Relaxed structures from a DFT study of interstitial La in LaSi2 (I41/amd)

They can include metastable forms and reference structures, such as a clean host or a free molecule. Learned potentials proposed many of the starting structures, and made any amorphous part.

A periodic cell (32 La and 64 Si atoms), relaxed in r2SCAN:
96
Lattice="8.7528 -8.7528 0 -8.7528 -8.7528 0 0 0 -13.6957" pbc="T T T"
Si 0 -13.129 -12.526
Si -4.376 -8.753 -12.526
Si 0 -8.753 -12.526
Si 4.376 -8.753 -12.526
Si -4.376 -4.376 -12.526
Si 0 -4.376 -12.526
Si 4.376 -4.376 -12.526
Si 0 0 -12.526
Si 0 -15.317 -11.441
Si -4.376 -10.941 -11.441
Si 0 -10.941 -11.441
Si 4.376 -10.941 -11.441
Si -4.376 -6.565 -11.441
Si 0 -6.565 -11.441
Si 4.376 -6.565 -11.441
Si 0 -2.188 -11.441
La -2.188 -13.129 -10.272
La 2.188 -13.129 -10.272
La -6.565 -8.753 -10.272
La -2.188 -8.753 -10.272
La 2.188 -8.753 -10.272
La 6.565 -8.753 -10.272
La -2.188 -4.376 -10.272
La 2.188 -4.376 -10.272
Si 0 -15.317 -9.102
Si -4.376 -10.941 -9.102
Si 0 -10.941 -9.102
Si 4.376 -10.941 -9.102
Si -4.376 -6.565 -9.102
Si 0 -6.565 -9.102
Si 4.376 -6.565 -9.102
Si 0 -2.188 -9.102
Si -2.188 -10.941 -8.017
Si 2.188 -10.941 -8.017
Si -6.565 -6.565 -8.017
Si -2.188 -6.565 -8.017
Si 2.188 -6.565 -8.017
Si 6.565 -6.565 -8.017
Si -2.188 -2.188 -8.017
Si 2.188 -2.188 -8.017
La 0 -13.129 -6.848
La -4.376 -8.753 -6.848
La 0 -8.753 -6.848
La 4.376 -8.753 -6.848
La -4.376 -4.376 -6.848
La 0 -4.376 -6.848
La 4.376 -4.376 -6.848
La 0 0 -6.848
Si -2.188 -10.941 -5.679
Si 2.188 -10.941 -5.679
Si -6.565 -6.565 -5.679
Si -2.188 -6.565 -5.679
Si 2.188 -6.565 -5.679
Si 6.565 -6.565 -5.679
Si -2.188 -2.188 -5.679
Si 2.188 -2.188 -5.679
Si -2.188 -13.129 -4.593
Si 2.188 -13.129 -4.593
Si -6.565 -8.753 -4.593
Si -2.188 -8.753 -4.593
Si 2.188 -8.753 -4.593
Si 6.565 -8.753 -4.593
Si -2.188 -4.376 -4.593
Si 2.188 -4.376 -4.593
La 0 -15.317 -3.424
La -4.376 -10.941 -3.424
La 0 -10.941 -3.424
La 4.376 -10.941 -3.424
La -4.376 -6.565 -3.424
La 0 -6.565 -3.424
La 4.376 -6.565 -3.424
La 0 -2.188 -3.424
Si -2.188 -13.129 -2.255
Si 2.188 -13.129 -2.255
Si -6.565 -8.753 -2.255
Si -2.188 -8.753 -2.255
Si 2.188 -8.753 -2.255
Si 6.565 -8.753 -2.255
Si -2.188 -4.376 -2.255
Si 2.188 -4.376 -2.255
Si 0 -13.129 -1.169
Si -4.376 -8.753 -1.169
Si 0 -8.753 -1.169
Si 4.376 -8.753 -1.169
Si -4.376 -4.376 -1.169
Si 0 -4.376 -1.169
Si 4.376 -4.376 -1.169
Si 0 0 -1.169
La -2.188 -10.941 0
La 2.188 -10.941 0
La -6.565 -6.565 0
La -2.188 -6.565 0
La 2.188 -6.565 0
La 6.565 -6.565 0
La -2.188 -2.188 0
La 2.188 -2.188 0

A periodic cell (33 La and 64 Si atoms), relaxed in r2SCAN:
97
Lattice="8.7528 -8.7528 0 -8.7528 -8.7528 0 0 0 -13.6957" pbc="T T T"
La -6.546 -10.949 -13.685
La 2.169 -10.949 -13.685
La -6.552 -6.567 -13.671
La 2.175 -6.567 -13.671
La 6.564 -6.636 -13.692
La -2.189 -6.156 -13.672
La -2.188 -11.636 -13.448
Si -2.189 -8.877 -13.29
Si 0.106 -13.257 -12.492
Si 4.329 -13.051 -12.526
Si -8.718 -8.76 -12.537
Si 4.34 -8.76 -12.536
Si 4.27 -4.504 -12.492
Si 0.047 -4.298 -12.527
Si -4.441 -8.707 -12.421
Si 0.064 -8.707 -12.421
Si 0.012 -15.382 -11.395
Si -4.42 -11.014 -11.4
Si 0.043 -11.014 -11.4
Si 4.369 -10.91 -11.435
Si 4.364 -6.629 -11.395
Si -4.393 -6.485 -11.422
Si 0.016 -6.484 -11.422
Si 0.006 -2.158 -11.435
La -2.189 -8.79 -10.297
La 6.564 -8.757 -10.273
La -2.188 -4.33 -10.291
La -2.189 -13.197 -10.227
La 2.206 -13.134 -10.236
La -6.553 -8.759 -10.243
La 2.176 -8.759 -10.243
La 2.17 -4.381 -10.236
Si 0.012 -15.327 -9.07
Si -4.375 -10.969 -9.073
Si -0.002 -10.969 -9.073
Si 4.37 -10.923 -9.107
Si -4.388 -6.561 -9.105
Si 0.011 -6.561 -9.105
Si 4.364 -6.574 -9.07
Si 0.006 -2.17 -9.107
Si -2.188 -6.543 -8.104
Si -2.189 -10.974 -7.981
Si 2.188 -10.943 -8.026
Si 6.564 -10.93 -8.038
Si -6.562 -6.564 -8.011
Si 2.184 -6.564 -8.011
Si 6.564 -6.586 -8.012
Si 2.187 -2.191 -8.026
La 4.384 -13.112 -6.886
La -4.378 -8.75 -6.879
La 0.001 -8.75 -6.879
La 4.383 -8.756 -6.85
La 8.746 -8.756 -6.85
La -0.008 -4.36 -6.886
La 0.021 -13.138 -6.834
La 4.355 -4.385 -6.834
Si -2.189 -6.469 -5.79
Si -2.188 -15.314 -5.686
Si 2.267 -10.951 -5.713
Si 6.564 -10.925 -5.713
Si -6.55 -6.582 -5.69
Si 2.173 -6.582 -5.69
Si 2.108 -2.199 -5.713
Si -2.189 -10.85 -5.61
Si -2.188 -8.521 -4.742
Si -2.188 -4.338 -4.652
Si 2.26 -13.16 -4.62
Si -2.189 -13.107 -4.622
Si -6.563 -8.756 -4.61
Si 2.186 -8.756 -4.61
Si 6.564 -8.749 -4.599
Si 2.116 -4.407 -4.62
La -4.67 -11.098 -3.507
La 0.293 -11.098 -3.507
La -4.38 -6.533 -3.456
La 0.003 -6.533 -3.456
La 0.011 -15.331 -3.444
La 4.398 -10.926 -3.445
La 4.365 -6.578 -3.444
La -0.023 -2.173 -3.445
Si -2.188 -13.154 -2.306
Si 2.238 -13.174 -2.268
La -2.189 -9.812 -2.281
Si -6.58 -8.763 -2.268
Si 2.203 -8.763 -2.268
Si 6.564 -8.739 -2.264
Si 2.138 -4.421 -2.268
Si -2.189 -4.341 -2.329
Si 0.077 -13.222 -1.17
Si 4.368 -13.052 -1.177
Si -8.729 -8.741 -1.173
Si 4.352 -8.741 -1.173
Si 4.299 -4.469 -1.17
Si 0.008 -4.299 -1.177
Si -4.439 -8.594 -1.106
Si 0.061 -8.594 -1.106
La 6.564 -10.884 -0.015

A periodic cell (33 La and 64 Si atoms), relaxed in r2SCAN:
97
Lattice="8.7528 -8.7528 0 -8.7528 -8.7528 0 0 0 -13.6957" pbc="T T T"
La 2.076 -15.286 -13.688
La 2.234 -10.973 -13.665
La 2.296 -6.533 -13.688
La 2.139 -2.221 -13.665
La 6.562 -10.935 -13.64
La -2.19 -6.202 -13.567
La -2.19 -11.352 -13.472
Si -4.311 -8.77 -12.632
Si -0.069 -8.77 -12.632
Si 0.031 -13.149 -12.494
Si 4.319 -13.112 -12.5
Si 4.384 -8.765 -12.483
Si 0.053 -4.359 -12.5
Si 4.341 -4.397 -12.494
Si -0.012 -0.012 -12.483
Si -4.44 -6.6 -11.467
Si 0.06 -6.6 -11.467
Si -0.036 -15.332 -11.437
Si 4.383 -10.95 -11.41
Si -4.428 -10.922 -11.434
Si 0.048 -10.922 -11.435
Si 4.409 -6.579 -11.437
Si -0.011 -2.198 -11.41
La -2.19 -8.759 -10.35
La -2.19 -13.138 -10.252
La 2.177 -13.136 -10.26
La -6.571 -8.767 -10.295
La 2.191 -8.767 -10.295
La 6.562 -8.776 -10.256
La -2.19 -4.4 -10.273
La 2.195 -4.384 -10.26
Si -0.017 -15.322 -9.12
Si 4.379 -10.99 -9.093
Si -4.383 -10.92 -9.113
Si 0.002 -10.92 -9.113
Si -4.384 -6.587 -9.132
Si 0.003 -6.587 -9.132
Si 4.389 -6.569 -9.12
Si -0.007 -2.238 -9.093
Si 2.163 -15.338 -8.08
Si -2.19 -10.916 -8.061
Si -2.19 -6.607 -8.066
Si 2.209 -6.585 -8.08
Si 2.19 -10.944 -8.049
Si 6.562 -6.568 -8.03
Si -2.19 -2.246 -8.027
Si 2.182 -2.191 -8.049
La -4.352 -13.113 -6.894
La -0.029 -13.113 -6.894
La 4.418 -8.774 -6.909
La 8.707 -8.774 -6.909
La -4.388 -8.745 -6.857
La 0.007 -8.745 -6.857
La -4.378 -4.438 -6.83
La -0.003 -4.438 -6.83
Si 2.046 -15.32 -5.78
Si 2.326 -6.567 -5.78
Si -2.19 -15.288 -5.705
Si 2.225 -10.961 -5.729
Si -2.19 -10.829 -5.719
Si -2.19 -6.665 -5.707
Si -2.19 -2.284 -5.7
Si 2.147 -2.208 -5.729
Si -6.669 -8.794 -4.693
Si 2.289 -8.794 -4.693
Si 6.562 -8.786 -4.674
Si 2.101 -13.104 -4.633
Si -2.19 -13.015 -4.632
Si 2.271 -4.351 -4.633
Si -2.19 -8.744 -4.467
Si -2.19 -4.581 -4.517
La -0.1 -15.284 -3.455
La 4.424 -10.992 -3.461
La -4.458 -10.931 -3.465
La 0.078 -10.931 -3.465
La -4.859 -6.594 -3.462
La 0.479 -6.594 -3.462
La 4.472 -6.532 -3.455
La -0.052 -2.24 -3.461
Si -2.19 -6.48 -2.826
Si -6.922 -8.79 -2.371
Si 2.542 -8.79 -2.371
Si -2.19 -13.064 -2.28
Si 2.101 -13.085 -2.267
Si 6.562 -8.771 -2.347
Si 2.271 -4.332 -2.267
Si -2.19 -4.216 -2.151
La -2.19 -8.887 -1.476
Si -4.952 -8.743 -1.207
Si 0.572 -8.743 -1.207
Si -4.358 -13.137 -1.148
Si -0.022 -13.137 -1.148
Si 4.277 -13.104 -1.141
Si 4.527 -8.766 -1.112
Si 8.598 -8.766 -1.112
Si 0.095 -4.351 -1.141
La -2.19 -15.295 -0.006

A periodic cell (33 La and 64 Si atoms), relaxed in r2SCAN:
97
Lattice="8.7528 -8.7528 0 -8.7528 -8.7528 0 0 0 -13.6957" pbc="T T T"
Si 4.365 -13.126 -12.536
Si -4.298 -13.033 -12.499
Si -0.08 -13.033 -12.499
Si -8.742 -8.755 -12.536
Si -4.298 -8.848 -12.499
Si -0.08 -8.848 -12.499
Si 4.365 -8.756 -12.536
Si 0.01 -4.373 -12.536
Si 0.022 -15.32 -11.436
Si -4.985 -10.941 -11.432
Si 0.609 -10.941 -11.432
Si 4.407 -10.941 -11.447
Si -4.4 -6.561 -11.436
Si 0.022 -6.561 -11.436
Si 4.353 -6.568 -11.436
Si -0.032 -2.188 -11.447
La -2.188 -10.941 -11.315
La 2.232 -13.177 -10.252
La 6.564 -8.799 -10.268
La -6.61 -8.705 -10.252
La 2.232 -8.705 -10.252
La 2.143 -4.424 -10.252
La -2.189 -4.329 -10.269
La -2.189 -13.617 -10.109
La -2.189 -8.264 -10.109
Si 0.028 -15.402 -9.07
Si -4.431 -10.941 -9.121
Si 0.054 -10.941 -9.121
Si 4.365 -10.941 -9.108
Si 4.347 -6.649 -9.07
Si -4.405 -6.479 -9.07
Si 0.028 -6.479 -9.07
Si 0.01 -2.188 -9.108
Si -2.189 -10.941 -8.158
Si 2.194 -10.941 -8.005
Si -6.565 -6.564 -7.978
Si 2.188 -6.564 -7.978
Si -2.189 -2.188 -8.01
Si 2.182 -2.188 -8.005
Si 6.564 -6.73 -7.945
Si -2.189 -6.399 -7.945
La 0.002 -13.142 -6.87
La -4.38 -8.739 -6.87
La 0.002 -8.74 -6.87
La 4.373 -4.389 -6.87
La 4.369 -13.091 -6.814
La 4.369 -8.79 -6.814
La 0.006 -4.338 -6.814
La 0.006 -0.038 -6.814
Si -2.189 -10.941 -5.761
Si -6.541 -10.941 -5.673
Si 2.164 -10.941 -5.673
Si -6.565 -6.564 -5.657
Si 2.188 -6.564 -5.657
Si -2.189 -2.188 -5.671
Si 6.564 -6.594 -5.638
Si -2.189 -6.535 -5.638
Si -2.189 -13.131 -4.655
Si -2.189 -8.75 -4.655
Si 2.165 -13.128 -4.598
Si -6.542 -8.753 -4.598
Si 2.165 -8.753 -4.598
Si 6.564 -8.77 -4.567
Si -2.189 -4.359 -4.567
Si 2.211 -4.375 -4.598
La -4.366 -10.941 -3.47
La -0.012 -10.941 -3.47
La 0.004 -15.337 -3.426
La 4.369 -10.941 -3.417
La 4.371 -6.584 -3.426
La -4.382 -6.544 -3.426
La 0.004 -6.544 -3.426
La 0.006 -2.188 -3.417
Si -2.189 -13.239 -2.335
Si 2.177 -13.147 -2.268
Si -6.554 -8.734 -2.268
Si 2.177 -8.734 -2.268
Si -2.189 -8.642 -2.335
Si 2.198 -4.394 -2.268
Si 6.564 -8.766 -2.24
Si -2.189 -4.363 -2.24
Si -0.002 -17.496 -1.177
Si 0.005 -13.143 -1.178
Si -4.382 -8.739 -1.178
Si 0.005 -8.739 -1.178
Si 4.378 -8.743 -1.177
Si -4.375 -4.386 -1.177
Si -0.002 -4.386 -1.177
Si 4.371 -4.39 -1.178
La -2.189 -10.941 -0.509
La 2.282 -10.941 -0.095
La 2.093 -2.188 -0.094
La -6.565 -6.564 -0.003
La 2.188 -6.564 -0.003
La 6.564 -6.582 -0.011
La -2.189 -6.546 -0.011
La -2.189 -2.188 -0.004

A periodic cell (33 La and 64 Si atoms), relaxed in r2SCAN:
97
Lattice="8.7528 -8.7528 0 -8.7528 -8.7528 0 0 0 -13.6957" pbc="T T T"
La 2.185 -10.954 -13.663
La 2.223 -6.806 -13.674
Si 2.217 -4.179 -12.745
Si -0.055 -17.337 -12.583
Si -0.101 -13.101 -12.557
Si -4.326 -8.833 -12.641
Si -0.007 -8.825 -12.555
Si 4.426 -8.701 -12.462
Si -0.087 -4.507 -12.494
Si -4.338 -4.387 -12.544
La -4.028 -12.031 -11.985
Si -4.327 -6.61 -11.51
Si -0.087 -2.051 -11.479
Si -0.007 -15.239 -11.417
Si -0.101 -10.964 -11.415
Si 4.415 -10.924 -11.428
Si -0.054 -6.727 -11.39
Si 4.427 -6.478 -11.331
Si 2.216 -2.38 -11.226
La 2.185 -13.11 -10.309
La -2.224 -8.799 -10.274
La -6.53 -8.505 -10.298
La -2.171 -4.399 -10.272
La 2.182 -8.849 -10.243
La 6.606 -8.76 -10.226
La -2.02 -13.301 -10.03
La 2.025 -4.858 -9.927
Si -4.354 -11.004 -9.18
Si -4.358 -6.533 -9.16
Si 0.032 -15.336 -9.057
Si -0.036 -10.974 -9.066
Si 4.407 -10.967 -9.093
Si 0.031 -2.25 -9.108
Si -0.097 -6.744 -9.038
Si 4.412 -6.723 -9.002
Si 2.223 -15.248 -8.025
Si -6.509 -10.968 -8.03
Si -2.264 -10.961 -7.97
Si 2.189 -10.999 -8.028
Si -2.232 -6.595 -8.009
Si -2.138 -2.217 -8.006
Si 2.229 -6.835 -7.859
Si 6.579 -6.661 -7.933
La -4.386 -8.761 -6.907
La -4.356 -4.371 -6.853
La 0.023 -0.023 -6.857
La 0.008 -13.14 -6.822
La 4.403 -8.858 -6.779
La -0.007 -8.834 -6.799
La 0.005 -4.428 -6.836
La 4.365 -4.416 -6.832
Si 2.201 -15.269 -5.715
Si 2.201 -10.958 -5.693
Si -6.562 -10.941 -5.686
Si -2.198 -10.936 -5.65
Si -2.158 -6.557 -5.693
Si -2.148 -2.193 -5.672
Si 2.21 -6.617 -5.583
Si 6.532 -6.592 -5.633
Si -6.543 -8.695 -4.693
Si -2.198 -13.128 -4.626
Si 2.201 -13.106 -4.583
Si 2.201 -8.795 -4.561
Si 6.596 -8.754 -4.584
Si -2.221 -8.719 -4.643
Si -2.148 -4.365 -4.605
Si 2.19 -4.37 -4.59
La -0.007 -15.23 -3.477
La 0.008 -10.924 -3.454
La -4.35 -6.454 -3.497
La -4.387 -10.896 -3.444
La 4.397 -10.941 -3.424
La 4.367 -6.55 -3.369
La 0.023 -6.536 -3.419
La 0.005 -2.131 -3.441
Si -6.524 -8.477 -2.417
Si -2.264 -13.103 -2.306
Si 2.223 -8.816 -2.251
Si -2.174 -8.65 -2.343
Si 6.52 -8.717 -2.267
Si -2.139 -4.342 -2.271
Si 2.189 -13.065 -2.249
Si 2.243 -4.344 -2.247
Si -4.341 -8.588 -1.274
Si -0.096 -17.32 -1.239
Si -0.036 -13.09 -1.21
Si 4.407 -13.097 -1.183
Si 0.032 -8.729 -1.22
Si 0.03 -4.309 -1.17
Si -4.354 -13.059 -1.095
Si 4.395 -8.779 -1.116
La -6.728 -10.454 -0.349
La -2.02 -10.763 -0.246
La -2.147 -6.551 -0.05
La -2.224 -15.265 -0.002
La 2.182 -15.215 -0.033
La 6.582 -10.913 -0.005

A periodic cell (33 La and 64 Si atoms), relaxed in r2SCAN:
97
Lattice="8.7528 -8.7528 0 -8.7528 -8.7528 0 0 0 -13.6957" pbc="T T T"
La 2.434 -10.941 -13.686
La 1.94 -2.189 -13.685
Si 0.182 -13.249 -12.502
Si 4.422 -8.725 -12.527
Si 8.707 -8.725 -12.527
Si -4.557 -8.633 -12.503
Si 0.182 -8.634 -12.502
Si 4.195 -4.497 -12.503
Si -4.33 -4.405 -12.527
Si -0.046 -4.405 -12.527
Si -0.003 -15.333 -11.417
Si 4.439 -10.941 -11.435
Si 4.379 -6.58 -11.418
Si -4.374 -6.55 -11.418
Si -0.003 -6.55 -11.418
Si -0.063 -2.189 -11.435
Si -4.58 -10.941 -11.299
Si 0.206 -10.942 -11.296
La -2.188 -13.056 -10.364
La -2.188 -8.827 -10.364
La 6.565 -8.746 -10.259
La -2.188 -4.384 -10.259
La 2.257 -13.14 -10.232
La -6.633 -8.742 -10.233
La 2.257 -8.742 -10.232
La 2.12 -4.388 -10.233
Si -0.002 -15.262 -9.09
Si 4.403 -10.941 -9.099
Si -4.375 -6.621 -9.09
Si -0.002 -6.621 -9.09
Si 4.378 -6.509 -9.09
Si -0.026 -2.189 -9.099
Si -4.41 -10.941 -9.026
Si 0.034 -10.941 -9.025
Si -2.188 -15.268 -8.039
Si -2.189 -10.941 -8.01
Si 2.23 -10.941 -7.988
Si -6.565 -6.565 -8.025
Si -2.188 -6.615 -8.039
Si 2.188 -6.565 -8.026
Si -2.188 -2.188 -8.008
Si 2.147 -2.188 -7.988
La 4.398 -8.733 -6.868
La 8.73 -8.733 -6.868
La -4.355 -4.397 -6.868
La -0.022 -4.397 -6.869
La -4.381 -13.12 -6.833
La 0.004 -13.12 -6.833
La -4.381 -8.762 -6.833
La 0.004 -8.762 -6.833
Si -2.188 -15.283 -5.706
Si -2.189 -10.941 -5.66
Si 2.236 -10.941 -5.668
Si -6.565 -6.565 -5.712
Si -2.188 -6.6 -5.706
Si 2.187 -6.565 -5.712
Si -2.188 -2.189 -5.683
Si 2.14 -2.189 -5.669
Si 2.22 -13.149 -4.634
Si -6.598 -8.733 -4.634
Si 2.221 -8.733 -4.634
Si 6.564 -8.739 -4.628
Si -2.188 -4.391 -4.628
Si 2.155 -4.397 -4.634
Si -2.189 -13.105 -4.542
Si -2.189 -8.778 -4.542
La -0.006 -15.345 -3.486
La -4.49 -10.941 -3.471
La 0.112 -10.941 -3.469
La 4.381 -6.594 -3.487
La -4.372 -6.536 -3.487
La -0.006 -6.538 -3.486
La 4.411 -10.941 -3.437
La -0.035 -2.189 -3.437
Si 2.289 -13.131 -2.312
Si -6.666 -8.752 -2.312
Si 2.288 -8.752 -2.312
Si 6.564 -8.726 -2.288
Si -2.189 -4.404 -2.288
Si 2.087 -4.378 -2.312
Si -2.189 -13.07 -2.185
Si -2.189 -8.813 -2.185
Si 0.184 -13.358 -1.235
Si 4.423 -8.728 -1.168
Si 8.705 -8.727 -1.168
Si -4.561 -8.519 -1.237
Si 0.184 -8.525 -1.236
Si 4.191 -4.611 -1.237
Si -4.33 -4.402 -1.168
Si -0.047 -4.403 -1.168
La -3.505 -10.941 -0.198
La -0.882 -10.941 -0.188
La -2.188 -15.282 -0.009
La -6.565 -6.564 -0.004
La -2.188 -6.601 -0.009
La 2.188 -6.566 -0.004
La -2.188 -2.189 -0.014

A periodic cell (33 La and 64 Si atoms), relaxed in r2SCAN:
97
Lattice="8.7528 -8.7528 0 -8.7528 -8.7528 0 0 0 -13.6957" pbc="T T T"
La -2.172 -15.328 -13.683
La 2.193 -10.925 -13.665
La -2.212 -6.595 -13.689
La 2.18 -6.61 -13.652
La -2.212 -11.074 -13.447
Si 0.009 -13.133 -12.507
Si 4.38 -13.117 -12.493
Si -4.409 -8.755 -12.457
Si -0.001 -8.765 -12.478
Si -8.719 -8.747 -12.536
Si 4.384 -8.749 -12.529
Si 0.001 -4.396 -12.521
Si 4.368 -4.41 -12.471
Si -0.028 -6.583 -11.451
Si 0.021 -2.19 -11.479
Si 0.017 -15.314 -11.44
Si -4.434 -10.946 -11.399
Si 0.023 -10.941 -11.4
Si 4.392 -10.924 -11.445
Si -4.384 -6.565 -11.443
Si 4.385 -6.582 -11.409
La 2.185 -13.104 -10.277
La -2.206 -8.77 -10.257
La -6.585 -8.742 -10.254
La 2.201 -8.748 -10.263
La 6.582 -8.74 -10.292
La 2.173 -4.395 -10.278
La -2.181 -4.349 -10.312
La -2.183 -13.151 -10.242
Si 0.004 -2.175 -9.156
Si 0.003 -15.303 -9.112
Si -4.39 -10.998 -9.076
Si -0.017 -10.943 -9.076
Si 4.385 -10.906 -9.123
Si 0 -6.574 -9.13
Si 4.381 -6.574 -9.083
Si -4.404 -6.501 -9.128
Si 2.186 -10.918 -8.059
Si 6.578 -10.917 -8.061
Si -2.209 -6.532 -8.133
Si 2.166 -2.211 -8.053
Si -2.175 -15.327 -8.023
Si 2.173 -15.275 -8.04
Si -2.208 -10.971 -7.97
Si 2.18 -6.573 -8.047
La -4.445 -8.739 -6.962
La 0.013 -13.126 -6.855
La 4.381 -13.05 -6.902
La -8.732 -8.751 -6.877
La -0.022 -8.751 -6.883
La 4.395 -8.751 -6.86
La -0.012 -4.355 -6.932
La 4.363 -4.425 -6.834
Si -2.168 -6.282 -5.834
Si 2.19 -15.253 -5.712
Si 2.256 -10.911 -5.74
Si 6.588 -10.886 -5.729
Si 2.169 -6.632 -5.722
Si 6.586 -6.594 -5.693
Si 2.1 -2.299 -5.738
Si -2.196 -10.934 -5.604
Si -2.242 -8.352 -4.9
Si -6.629 -8.782 -4.677
Si -2.149 -13.198 -4.583
Si 2.225 -13.071 -4.615
Si 2.172 -8.762 -4.596
Si 6.603 -8.751 -4.584
Si 2.038 -4.523 -4.615
Si -2.142 -4.232 -4.6
Si -4.377 -8.815 -4.023
La -4.607 -11.534 -3.502
La 0.286 -11.083 -3.496
La -0.031 -6.575 -3.466
La 0.03 -15.305 -3.427
La 4.403 -10.892 -3.428
La 4.374 -6.634 -3.425
La -4.363 -6.142 -3.442
La 0.009 -2.2 -3.43
La -2.241 -9.772 -2.509
Si 2.191 -8.759 -2.251
Si -6.558 -8.74 -2.292
Si -2.16 -13.1 -2.216
Si 2.211 -13.088 -2.231
Si 6.605 -8.736 -2.248
Si 2.081 -4.527 -2.236
Si -2.152 -4.363 -2.241
Si -8.7 -8.749 -1.173
Si 4.372 -8.749 -1.167
Si 0.032 -13.134 -1.148
Si 4.4 -13.031 -1.103
Si 0.027 -8.696 -1.121
Si -4.434 -8.642 -1.125
Si 4.344 -4.497 -1.088
Si -0.026 -4.395 -1.147
La 2.201 -15.302 0
La 6.584 -10.912 -0.001
La 2.209 -2.217 -0.023

A periodic cell (33 La and 64 Si atoms), relaxed in r2SCAN:
97
Lattice="8.7528 -8.7528 0 -8.7528 -8.7528 0 0 0 -13.6957" pbc="T T T"
La 2.302 -10.972 -13.663
La -6.591 -6.594 -13.667
La -2.191 -6.628 -13.664
La 2.204 -6.565 -13.667
La -1.61 -11.066 -13.41
Si -4.323 -13.144 -12.551
Si 0.151 -13.228 -12.465
Si -4.378 -8.714 -12.526
Si 4.396 -8.723 -12.499
Si 8.679 -8.729 -12.51
Si -4.359 -4.421 -12.509
Si -0.059 -4.421 -12.512
Si 0.148 -8.747 -12.403
Si -4.362 -10.931 -11.557
Si -0.002 -15.343 -11.395
Si 4.415 -10.946 -11.445
Si -4.384 -6.591 -11.434
Si 0.014 -6.573 -11.417
Si 4.397 -6.526 -11.424
Si -0.103 -2.189 -11.406
Si 0.228 -10.949 -11.249
La -2.152 -13.108 -10.253
La -6.58 -8.777 -10.286
La -2.168 -8.795 -10.272
La -2.201 -4.378 -10.281
La 2.203 -4.341 -10.31
La 2.25 -13.143 -10.217
La 2.274 -8.726 -10.196
La 6.549 -8.731 -10.245
Si -0.002 -15.295 -9.07
Si -4.379 -10.95 -9.137
Si 4.396 -10.934 -9.11
Si -4.393 -6.585 -9.112
Si 0.033 -6.564 -9.102
Si 4.395 -6.516 -9.085
Si -0.021 -2.182 -9.097
Si 0.033 -10.942 -8.972
Si -2.19 -6.574 -8.124
Si 2.182 -2.192 -8.056
Si -2.187 -15.283 -7.998
Si -2.211 -10.951 -7.971
Si 2.232 -10.934 -7.983
Si 6.557 -10.941 -8.008
Si -6.579 -6.581 -8.027
Si 2.208 -6.509 -8.019
La -4.415 -8.759 -6.906
La 8.709 -8.745 -6.868
La -4.371 -4.374 -6.883
La -0.026 -4.365 -6.894
La -4.394 -13.099 -6.832
La 0.008 -13.121 -6.808
La 0.016 -8.731 -6.846
La 4.393 -8.733 -6.848
Si -2.195 -6.457 -5.825
Si -2.197 -15.269 -5.668
Si 2.17 -15.327 -5.708
Si 2.287 -10.945 -5.671
Si 6.538 -10.935 -5.679
Si 2.185 -6.578 -5.694
Si 2.047 -2.193 -5.737
Si -2.183 -10.839 -5.59
Si -2.237 -8.514 -4.815
Si -6.624 -8.752 -4.657
Si 2.251 -13.161 -4.606
Si -2.192 -13.08 -4.561
Si 2.218 -8.754 -4.595
Si 6.544 -8.73 -4.612
Si -2.208 -4.373 -4.63
Si 2.088 -4.414 -4.629
La -4.704 -11.084 -3.527
La -4.415 -6.583 -3.493
La -0.006 -6.596 -3.468
La -0.012 -15.303 -3.439
La 0.304 -11.089 -3.449
La 4.405 -10.962 -3.406
La 4.365 -6.536 -3.423
La -0.085 -2.213 -3.434
Si 2.278 -13.197 -2.26
La -2.208 -9.734 -2.344
Si 2.238 -8.758 -2.253
Si -6.718 -8.749 -2.323
Si 6.528 -8.723 -2.281
Si -2.223 -4.495 -2.288
Si 2.035 -4.444 -2.286
Si -2.13 -13.026 -2.213
Si 8.668 -8.714 -1.161
Si -4.603 -8.593 -1.187
Si -0.104 -4.453 -1.162
Si 4.243 -4.445 -1.218
Si 0.13 -13.204 -1.14
Si 0.128 -8.709 -1.059
Si 4.376 -8.726 -1.138
Si -4.347 -4.441 -1.146
Si -4.231 -10.889 -0.561
La -2.175 -15.293 -0.009
La 6.519 -10.954 -0.022
La 1.811 -2.196 -0.006
